Relaxed structures from a DFT study of one Pd atom on free-standing monolayer 1T-ZrS2 with one S vacancy in the upper face

They can include metastable forms and reference structures, such as a clean host or a free molecule. Learned potentials proposed many of the starting structures, and made any amorphous part.

A slab (PdS31Zr16), relaxed in r2SCAN+rVV10:
48
Lattice="14.7135 0 0 -7.3568 12.7423 0 0 0 17" pbc="T T F"
Pd 5.441 9.475 6.627
S 7.472 8.305 7.14
S 3.836 2.22 7.215
S 10.867 2.228 7.204
S 3.5 8.394 7.297
S 1.797 11.69 7.337
S 5.615 11.764 7.306
S 0.009 2.073 7.411
S 7.351 2.151 7.395
S -1.852 5.314 7.424
S 1.827 5.309 7.425
S 5.536 5.281 7.362
S 9.19 5.293 7.412
S -3.663 8.482 7.415
S -0.025 8.477 7.406
S -5.559 11.725 7.401
S -1.839 11.687 7.393
Zr 2.123 1.235 8.531
Zr 12.584 1.231 8.5
Zr 7.382 10.314 8.515
Zr 5.491 7.405 8.732
Zr 3.692 10.614 8.689
Zr 9.112 1.047 8.845
Zr 0.004 4.246 8.847
Zr -1.844 7.438 8.847
Zr -3.667 10.618 8.833
Zr 0 10.608 8.81
Zr 5.595 1.062 8.862
Zr 3.713 4.336 8.864
Zr 7.355 4.251 8.889
Zr 10.993 4.32 8.885
Zr 1.826 7.44 8.896
Zr 9.224 7.372 8.885
S 11.12 0.015 10.124
S 5.57 9.607 10.132
S 3.603 0.052 10.189
S 1.857 3.099 10.201
S 12.86 3.064 10.189
S 1.888 9.602 10.242
S 9.114 9.595 10.191
S 5.514 3.189 10.296
S 9.188 3.167 10.3
S -0.011 6.341 10.308
S 3.717 6.403 10.322
S 7.313 6.396 10.265
S -1.853 9.579 10.287
S 0.006 12.728 10.34
S 11.024 6.369 10.373

A slab (PdS31Zr16), relaxed in r2SCAN+rVV10:
48
Lattice="14.7135 0 0 -7.3568 12.7423 0 0 0 17" pbc="T T F"
S -5.473 11.655 6.949
S -0.002 2.181 6.95
S 5.468 11.656 6.95
S 3.75 2.168 7.077
S 10.959 2.168 7.077
S -1.872 5.313 7.108
S 1.868 5.313 7.108
S 7.355 8.412 7.077
S -3.695 8.469 7.108
S -0.002 8.496 7.112
S 3.691 8.47 7.108
S -1.824 11.709 7.107
S 1.82 11.709 7.108
S 7.354 2.143 7.18
S 5.532 5.302 7.179
S 9.177 5.302 7.179
Zr 1.833 1.062 8.324
Zr 12.877 1.062 8.325
Zr 7.355 10.627 8.324
Zr -0.001 4.25 8.507
Zr -1.844 7.433 8.546
Zr 1.84 7.434 8.546
Zr -3.68 10.62 8.503
Zr -0.002 10.623 8.545
Zr 3.677 10.62 8.505
Zr 5.51 1.063 8.587
Zr 9.199 1.063 8.587
Zr 3.674 4.246 8.586
Zr 11.037 4.246 8.586
Zr 5.518 7.439 8.586
Zr 9.191 7.439 8.587
Zr 7.355 4.248 8.654
S 3.579 0.005 9.922
S 11.13 0.005 9.923
S 1.792 3.102 9.923
S 12.917 3.102 9.923
S 5.567 9.642 9.923
S 9.142 9.642 9.922
Pd -0.002 0.003 9.971
S -3.664 6.383 10.017
S -0.002 6.352 9.969
S 3.66 6.383 10.017
S -1.86 9.57 9.967
S 1.856 9.57 9.968
S -0.002 12.724 10.017
S 5.491 3.174 10.051
S 9.218 3.173 10.051
S 7.355 6.401 10.05

A slab (PdS31Zr16), relaxed in r2SCAN+rVV10:
48
Lattice="14.7135 0 0 -7.3568 12.7423 0 0 0 17" pbc="T T F"
Pd 14.711 0.001 6.806
S 3.851 2.226 6.994
S 10.859 2.225 6.994
S -0.002 2.308 7.025
S 7.355 8.294 6.994
S -5.362 11.59 7.025
S 5.357 11.59 7.025
S 7.355 2.152 7.241
S 5.539 5.297 7.24
S 9.17 5.297 7.241
S -1.859 5.354 7.245
S 1.855 5.353 7.245
S -3.653 8.458 7.245
S 3.648 8.458 7.244
S -1.796 11.676 7.244
S 1.791 11.676 7.244
S -0.002 8.495 7.265
Zr 2.095 1.212 8.239
Zr 12.614 1.212 8.241
Zr 7.354 10.321 8.239
Zr 5.583 1.05 8.684
Zr 9.126 1.051 8.684
Zr -0.002 4.252 8.652
Zr 3.699 4.314 8.683
Zr 11.01 4.313 8.682
Zr -1.837 7.438 8.711
Zr 1.832 7.438 8.711
Zr 5.47 7.381 8.682
Zr 9.238 7.381 8.684
Zr -3.677 10.618 8.651
Zr -0.002 10.614 8.708
Zr 3.674 10.618 8.651
Zr 7.355 4.248 8.755
S 3.552 0.073 9.961
S 11.157 0.072 9.962
S 1.837 3.043 9.961
S 12.872 3.044 9.962
S 5.639 9.629 9.961
S 9.069 9.63 9.961
S 5.496 3.176 10.127
S 9.213 3.176 10.127
S -0.002 6.323 10.142
S 7.354 6.394 10.127
S -1.883 9.583 10.141
S 1.879 9.583 10.141
S 7.355 0.02 10.193
S 3.694 6.362 10.193
S 11.016 6.361 10.194

A slab (S31Zr16), relaxed in r2SCAN+rVV10:
47
Lattice="14.7135 0 0 -7.3568 12.7423 0 0 0 17" pbc="T T F"
S 3.843 2.223 6.927
S 10.862 2.224 6.927
S 7.353 8.302 6.927
S -0.005 2.066 7.09
S 7.353 2.156 7.138
S -1.859 5.318 7.105
S 1.85 5.318 7.104
S 5.54 5.296 7.137
S 9.166 5.297 7.138
S -3.685 8.481 7.105
S -0.005 8.497 7.083
S 3.676 8.481 7.105
S -5.574 11.713 7.09
S -1.831 11.693 7.105
S 1.822 11.693 7.105
S 5.565 11.713 7.09
Zr 2.111 1.224 8.213
Zr 12.594 1.224 8.215
Zr 7.353 10.301 8.213
Zr -0.004 4.251 8.52
Zr -1.839 7.438 8.53
Zr 1.831 7.438 8.529
Zr -3.681 10.62 8.519
Zr -0.003 10.616 8.529
Zr 3.674 10.621 8.521
Zr 5.589 1.058 8.589
Zr 9.115 1.059 8.588
Zr 7.353 4.249 8.646
Zr 3.707 4.318 8.587
Zr 10.998 4.318 8.588
Zr 5.47 7.372 8.588
Zr 9.234 7.372 8.589
S 3.583 0.051 9.886
S 11.122 0.051 9.886
S 1.831 3.085 9.886
S 12.874 3.085 9.886
S 5.601 9.614 9.886
S 9.104 9.614 9.886
S 5.5 3.181 10.035
S 9.205 3.18 10.036
S -0.004 6.348 9.975
S 7.352 6.389 10.035
S -1.866 9.572 9.975
S 1.857 9.572 9.975
S -3.67 6.381 10.073
S 3.662 6.381 10.073
S -0.004 12.73 10.073
